Relaxed structures: I4/mcm Zr2Ni(110) on Fm-3m Pt(111)

4 cells of Zr2Ni(110) on 13 of Pt(111), with [1-11] along [3-41]; the film is strained by −4.2% and −4.8% in the plane and +6.1% along its normal. The learned potential PET-MAD placed the film on the substrate, for up to three pairs of terminations. DFT then relaxed up to 6 Å on each side of the interface, with the rest of the substrate held and the rest of the film rigid, and the same atoms of each slab alone.

The interface (24 Ni, 78 Pt and 48 Zr atoms), relaxed in r2SCAN+rVV10:
150
Lattice="-2.7828 9.6397 0 -6.9569 -7.2298 0 0 0 40.32" pbc="T T F"
Pt -6.955 -4.012 6.964
Pt -4.172 -4.012 6.964
Pt -8.346 -1.602 6.964
Pt -5.564 -1.602 6.964
Pt -2.781 -1.602 6.964
Pt -6.955 0.808 6.964
Pt -4.172 0.808 6.964
Pt -1.389 0.808 6.964
Pt -8.346 3.218 6.964
Pt -5.564 3.218 6.964
Pt -2.781 3.218 6.964
Pt -4.172 5.628 6.964
Pt -2.781 8.038 6.964
Pt -6.956 -5.623 9.256
Pt -5.565 -3.213 9.256
Pt -6.956 -0.803 9.256
Pt -4.173 -0.803 9.256
Pt -1.391 -0.803 9.256
Pt -8.347 1.607 9.256
Pt -5.565 1.607 9.256
Pt -2.782 1.607 9.256
Pt -6.956 4.017 9.256
Pt -4.173 4.017 9.256
Pt -1.39 4.017 9.256
Pt -5.565 6.427 9.256
Pt -2.782 6.427 9.256
Pt -5.566 -4.82 11.507
Pt -6.957 -2.41 11.507
Pt -4.174 -2.41 11.507
Pt -8.348 0 11.507
Pt -5.566 0 11.507
Pt -2.783 0 11.507
Pt 0 0 11.507
Pt -6.957 2.41 11.507
Pt -4.174 2.41 11.507
Pt -1.391 2.41 11.507
Pt -5.566 4.82 11.507
Pt -2.783 4.82 11.507
Pt -4.174 7.23 11.507
Pt -2.784 -1.588 13.721
Pt -4.185 0.834 13.713
Pt -1.384 0.829 13.718
Pt -5.557 3.282 13.749
Pt -7.011 -3.99 13.761
Pt -4.221 -4.011 13.752
Pt -5.619 -1.614 13.766
Pt -6.937 0.767 13.763
Pt -8.306 3.199 13.754
Pt -2.782 3.297 13.764
Pt -4.142 5.691 13.761
Pt -2.741 8.026 13.768
Pt -8.35 -1.585 13.928
Pt -6.882 -5.637 15.944
Pt -4.169 -0.772 15.919
Pt -1.386 -0.746 15.946
Pt -2.808 1.644 15.924
Pt -5.562 1.734 15.95
Pt -5.634 6.435 15.946
Pt -5.668 -3.227 16.025
Pt -8.258 1.573 16.016
Pt -4.166 4.157 16.03
Pt -6.955 4.064 16.167
Pt -6.962 -0.804 16.304
Pt -1.422 4.049 16.288
Pt -2.764 6.474 16.294
Pt -5.15 0.315 18.13
Pt -1.347 1.885 18.115
Pt -4.609 7.455 18.141
Pt -4.522 -2.272 18.193
Pt -9.611 2.054 18.234
Pt -3.906 2.699 18.244
Pt -5.61 -4.825 18.628
Pt -6.865 2.408 18.551
Pt -5.567 4.912 18.576
Pt -7.201 -2.685 18.872
Pt -7.931 -0.031 18.929
Pt -2.921 5.206 18.89
Pt -2.775 0.006 19.604
Zr -2.141 2.933 20.338
Zr -5.593 -0.974 20.366
Zr -3.338 7.704 20.404
Zr -7.066 -6.311 20.534
Zr -3.362 -2.789 20.494
Zr -4.866 1.834 20.564
Zr -6.914 3.949 20.714
Zr -8.372 -1.576 21.096
Zr -6.216 -3.648 21.673
Zr -4.185 4.78 21.721
Zr -7.646 1.211 21.797
Zr -2.767 -0.02 22.197
Ni -3.479 2.425 22.846
Ni -4.812 7.175 22.831
Ni -5.253 0.542 22.869
Ni -8.336 3.615 22.883
Ni -6.545 5.4 22.863
Ni -3.08 9.053 22.881
Ni -6.889 -1.239 23.003
Ni -1.758 4.141 22.986
Zr -4.511 -1.905 23.754
Zr -0.976 1.83 23.777
Zr -5.875 2.962 23.753
Zr -2.478 6.663 23.821
Zr -5.201 -4.629 25.316
Zr -7.295 -2.637 25.338
Zr -1.757 -0.988 25.348
Zr -6.626 0.216 25.338
Zr -3.8 0.962 25.323
Zr -8.666 2.187 25.333
Zr -3.157 3.817 25.344
Zr -5.195 5.788 25.329
Zr -4.513 -1.824 26.869
Zr -1.034 1.791 26.869
Zr -5.904 2.996 26.869
Zr -2.426 6.611 26.869
Ni -6.95 -1.223 27.759
Ni -5.21 0.584 27.76
Ni -3.472 2.392 27.759
Ni -8.341 3.597 27.759
Ni -1.732 4.199 27.76
Ni -6.602 5.404 27.76
Ni -4.863 7.211 27.759
Ni -3.123 9.019 27.76
Zr -6.252 -3.632 28.658
Zr -2.774 -0.017 28.658
Zr -7.643 1.188 28.658
Zr -4.165 4.803 28.658
Zr -6.963 -6.429 30.222
Zr -3.485 -2.814 30.222
Zr -8.355 -1.609 30.222
Zr -5.544 -0.833 30.223
Zr -4.876 2.006 30.222
Zr -2.066 2.782 30.223
Zr -6.936 3.987 30.223
Zr -3.457 7.602 30.223
Zr -6.254 -3.629 31.657
Zr -2.775 -0.014 31.657
Zr -7.645 1.191 31.657
Zr -4.167 4.806 31.657
Ni -6.95 -1.222 32.6
Ni -5.212 0.587 32.599
Ni -3.472 2.393 32.6
Ni -8.341 3.598 32.6
Ni -1.734 4.201 32.599
Ni -6.604 5.406 32.599
Ni -4.863 7.213 32.6
Ni -3.125 9.021 32.599
Zr -4.511 -1.822 33.338
Zr -1.033 1.793 33.338
Zr -5.903 2.998 33.338
Zr -2.424 6.612 33.338

The strained slab of I4/mcm Zr2Ni(110) alone (24 Ni and 48 Zr atoms), relaxed in r2SCAN+rVV10:
72
Lattice="-2.7828 9.6397 0 -6.9569 -7.2298 0 0 0 25.92" pbc="T T F"
Zr -6.996 -6.389 6.594
Zr -3.517 -2.774 6.594
Zr -8.387 -1.569 6.594
Zr -5.483 -0.893 6.595
Zr -4.909 2.046 6.594
Zr -2.004 2.722 6.595
Zr -6.874 3.927 6.595
Zr -3.396 7.542 6.595
Zr -6.239 -3.641 7.853
Zr -2.761 -0.027 7.853
Zr -7.631 1.179 7.853
Zr -4.152 4.793 7.853
Ni -6.934 -1.232 8.915
Ni -5.196 0.576 8.892
Ni -3.456 2.383 8.915
Ni -8.326 3.588 8.915
Ni -1.717 4.191 8.892
Ni -6.587 5.395 8.892
Ni -4.847 7.203 8.915
Ni -3.108 9.01 8.892
Zr -4.499 -1.835 9.733
Zr -1.021 1.78 9.733
Zr -5.89 2.985 9.733
Zr -2.412 6.6 9.733
Zr -5.209 -4.624 11.294
Zr -7.267 -2.661 11.294
Zr -1.731 -1.009 11.294
Zr -6.601 0.195 11.294
Zr -3.788 0.954 11.294
Zr -8.658 2.159 11.294
Zr -3.122 3.81 11.294
Zr -5.18 5.774 11.294
Zr -4.498 -1.835 12.831
Zr -1.02 1.78 12.831
Zr -5.889 2.985 12.831
Zr -2.411 6.6 12.831
Ni -6.935 -1.234 13.721
Ni -5.196 0.573 13.721
Ni -3.457 2.381 13.721
Ni -8.327 3.586 13.721
Ni -1.717 4.188 13.721
Ni -6.587 5.393 13.721
Ni -4.848 7.201 13.721
Ni -3.109 9.008 13.721
Zr -6.237 -3.643 14.619
Zr -2.759 -0.028 14.619
Zr -7.629 1.177 14.619
Zr -4.15 4.792 14.619
Zr -6.949 -6.44 16.183
Zr -3.47 -2.825 16.183
Zr -8.34 -1.62 16.183
Zr -5.529 -0.843 16.184
Zr -4.862 1.995 16.183
Zr -2.051 2.771 16.184
Zr -6.921 3.976 16.184
Zr -3.442 7.591 16.184
Zr -6.239 -3.64 17.618
Zr -2.761 -0.025 17.618
Zr -7.63 1.18 17.618
Zr -4.152 4.795 17.618
Ni -6.935 -1.233 18.561
Ni -5.198 0.576 18.561
Ni -3.457 2.382 18.561
Ni -8.327 3.587 18.561
Ni -1.719 4.191 18.561
Ni -6.589 5.396 18.561
Ni -4.848 7.202 18.561
Ni -3.111 9.01 18.561
Zr -4.497 -1.833 19.299
Zr -1.018 1.782 19.299
Zr -5.888 2.987 19.299
Zr -2.41 6.602 19.299

The interface (24 Ni, 78 Pt and 48 Zr atoms), relaxed in r2SCAN+rVV10:
150
Lattice="-2.7828 9.6397 0 -6.9569 -7.2298 0 0 0 40.32" pbc="T T F"
Pt -6.955 -4.012 7.082
Pt -4.172 -4.012 7.082
Pt -8.346 -1.602 7.082
Pt -5.564 -1.602 7.082
Pt -2.781 -1.602 7.082
Pt -6.955 0.808 7.082
Pt -4.172 0.808 7.082
Pt -1.389 0.808 7.082
Pt -8.346 3.218 7.082
Pt -5.564 3.218 7.082
Pt -2.781 3.218 7.082
Pt -4.172 5.628 7.082
Pt -2.781 8.038 7.082
Pt -6.956 -5.623 9.373
Pt -5.565 -3.213 9.373
Pt -6.956 -0.803 9.373
Pt -4.173 -0.803 9.373
Pt -1.391 -0.803 9.373
Pt -8.347 1.607 9.373
Pt -5.565 1.607 9.373
Pt -2.782 1.607 9.373
Pt -6.956 4.017 9.373
Pt -4.173 4.017 9.373
Pt -1.39 4.017 9.373
Pt -5.565 6.427 9.373
Pt -2.782 6.427 9.373
Pt -5.566 -4.82 11.625
Pt -6.957 -2.41 11.625
Pt -4.174 -2.41 11.625
Pt -8.348 0 11.625
Pt -5.566 0 11.625
Pt -2.783 0 11.625
Pt 0 0 11.625
Pt -6.957 2.41 11.625
Pt -4.174 2.41 11.625
Pt -1.391 2.41 11.625
Pt -5.566 4.82 11.625
Pt -2.783 4.82 11.625
Pt -4.174 7.23 11.625
Pt -5.557 -1.574 13.843
Pt -4.173 5.622 13.832
Pt -6.978 -4.014 13.852
Pt -4.184 -4.032 13.855
Pt -8.336 -1.568 13.855
Pt -2.773 -1.553 13.851
Pt -6.942 0.848 13.903
Pt -1.413 0.84 13.913
Pt -4.19 0.881 13.895
Pt -8.349 3.248 13.909
Pt -2.795 3.245 13.907
Pt -2.792 8.087 13.867
Pt -5.574 3.224 13.966
Pt -5.621 -3.222 16.046
Pt -5.528 6.446 16.003
Pt -6.99 -0.739 16.145
Pt -4.124 -0.694 16.055
Pt -8.362 1.649 16.131
Pt -1.411 4.115 16.137
Pt -2.791 6.476 16.076
Pt -6.966 -5.58 16.242
Pt -2.826 1.743 16.229
Pt -1.405 -0.702 16.261
Pt -7.006 4.074 16.308
Pt -4.215 4.089 16.262
Pt -5.593 1.722 16.361
Pt -4.162 -2.494 18.057
Pt -5.458 -0.174 18.267
Pt -4.03 5.843 18.346
Pt -2.679 8.043 18.316
Pt -6.931 -2.352 18.401
Pt -1.356 2.599 18.389
Pt -7.858 2.687 18.537
Pt -3.048 0.63 18.656
Pt -3.822 3.245 18.911
Pt -6.15 4.591 18.93
Pt -5.964 -4.625 19.57
Pt -2.2 -1.682 19.616
Pt -7.593 0.017 19.704
Zr -0.612 0.454 19.878
Zr -2.146 5.092 19.943
Zr -5.661 1.866 19.954
Zr -4.281 -2.965 20.601
Ni -5.056 -0.519 21.106
Ni -3.217 1.158 21.145
Ni -1.434 2.833 21.101
Ni -6.741 -2.456 21.152
Ni -8.06 2.275 21.21
Ni -4.595 5.884 21.156
Ni -2.838 7.671 21.152
Ni -6.43 4.133 21.347
Zr -3.936 3.517 22.073
Zr -6.073 -4.94 22.217
Zr -2.457 -1.161 22.19
Zr -7.405 -0.09 22.24
Zr -8.122 -2.894 23.579
Zr -5.309 -2.074 23.647
Zr -4.613 0.75 23.591
Zr -1.846 1.56 23.624
Zr -9.491 1.922 23.634
Zr -6.022 5.581 23.63
Zr -3.237 6.337 23.581
Zr -6.71 2.733 23.657
Zr -3.929 3.551 25.146
Zr -6.034 -4.89 25.203
Zr -2.524 -1.259 25.186
Zr -7.407 -0.082 25.198
Ni -6.714 -2.48 26.091
Ni -4.975 -0.672 26.09
Ni -3.235 1.135 26.091
Ni -8.105 2.34 26.091
Ni -1.496 2.943 26.09
Ni -6.366 4.148 26.09
Ni -4.627 5.955 26.091
Ni -2.888 7.763 26.09
Zr -4.276 -3.081 26.979
Zr -0.797 0.534 26.979
Zr -5.667 1.739 26.979
Zr -2.189 5.354 26.979
Zr -7.057 -3.887 28.52
Zr -6.368 -1.07 28.521
Zr -3.579 -0.272 28.52
Zr -8.449 0.933 28.52
Zr -2.89 2.545 28.521
Zr -7.76 3.75 28.521
Zr -4.97 4.548 28.52
Zr -4.281 7.365 28.521
Zr -4.278 -3.08 30.086
Zr -0.8 0.535 30.086
Zr -5.67 1.74 30.086
Zr -2.191 5.355 30.086
Ni -6.714 -2.476 30.912
Ni -4.973 -0.669 30.912
Ni -3.236 1.139 30.912
Ni -8.105 2.344 30.912
Ni -1.495 2.946 30.912
Ni -6.365 4.151 30.912
Ni -4.627 5.959 30.912
Ni -2.886 7.766 30.912
Zr -6.019 -4.886 31.97
Zr -2.541 -1.271 31.97
Zr -7.41 -0.066 31.97
Zr -3.932 3.549 31.97
Zr -8.154 -2.829 33.194
Zr -5.273 -2.119 33.185
Zr -4.675 0.786 33.194
Zr -1.795 1.496 33.185
Zr -9.545 1.991 33.194
Zr -6.664 2.701 33.185
Zr -6.067 5.606 33.194
Zr -3.186 6.316 33.185

The strained slab of I4/mcm Zr2Ni(110) alone (24 Ni and 48 Zr atoms), relaxed in r2SCAN+rVV10:
72
Lattice="-2.7828 9.6397 0 -6.9569 -7.2298 0 0 0 25.92" pbc="T T F"
Zr -4.251 -3.073 6.671
Zr -0.772 0.542 6.671
Zr -5.642 1.747 6.671
Zr -2.164 5.362 6.671
Ni -6.686 -2.47 7.321
Ni -4.947 -0.663 7.332
Ni -3.207 1.145 7.321
Ni -8.077 2.35 7.321
Ni -1.468 2.952 7.332
Ni -6.338 4.157 7.332
Ni -4.599 5.965 7.321
Ni -2.86 7.772 7.332
Zr -5.99 -4.88 8.299
Zr -2.512 -1.265 8.299
Zr -7.382 -0.06 8.299
Zr -3.903 3.555 8.299
Zr -8.091 -2.861 9.74
Zr -5.281 -2.08 9.74
Zr -4.613 0.754 9.74
Zr -1.802 1.534 9.74
Zr -9.482 1.959 9.74
Zr -6.672 2.739 9.74
Zr -6.004 5.574 9.74
Zr -3.193 6.354 9.74
Zr -5.99 -4.88 11.304
Zr -2.512 -1.265 11.304
Zr -7.381 -0.06 11.304
Zr -3.903 3.555 11.304
Ni -6.686 -2.472 12.198
Ni -4.947 -0.664 12.197
Ni -3.208 1.143 12.198
Ni -8.078 2.348 12.198
Ni -1.469 2.951 12.197
Ni -6.339 4.156 12.197
Ni -4.599 5.963 12.198
Ni -2.861 7.771 12.197
Zr -4.248 -3.073 13.086
Zr -0.77 0.542 13.086
Zr -5.64 1.747 13.086
Zr -2.161 5.362 13.086
Zr -7.03 -3.879 14.627
Zr -6.341 -1.062 14.628
Zr -3.552 -0.264 14.627
Zr -8.421 0.941 14.627
Zr -2.862 2.553 14.628
Zr -7.732 3.758 14.628
Zr -4.943 4.556 14.627
Zr -4.254 7.373 14.628
Zr -4.251 -3.072 16.193
Zr -0.772 0.543 16.193
Zr -5.642 1.748 16.193
Zr -2.164 5.363 16.193
Ni -6.687 -2.468 17.018
Ni -4.946 -0.661 17.019
Ni -3.208 1.147 17.018
Ni -8.078 2.352 17.018
Ni -1.468 2.954 17.019
Ni -6.337 4.159 17.019
Ni -4.6 5.967 17.018
Ni -2.859 7.774 17.019
Zr -5.992 -4.878 18.077
Zr -2.513 -1.263 18.077
Zr -7.383 -0.058 18.077
Zr -3.905 3.557 18.077
Zr -8.126 -2.821 19.3
Zr -5.246 -2.111 19.292
Zr -4.648 0.794 19.3
Zr -1.767 1.504 19.292
Zr -9.518 1.999 19.3
Zr -6.637 2.709 19.292
Zr -6.039 5.614 19.3
Zr -3.159 6.324 19.292
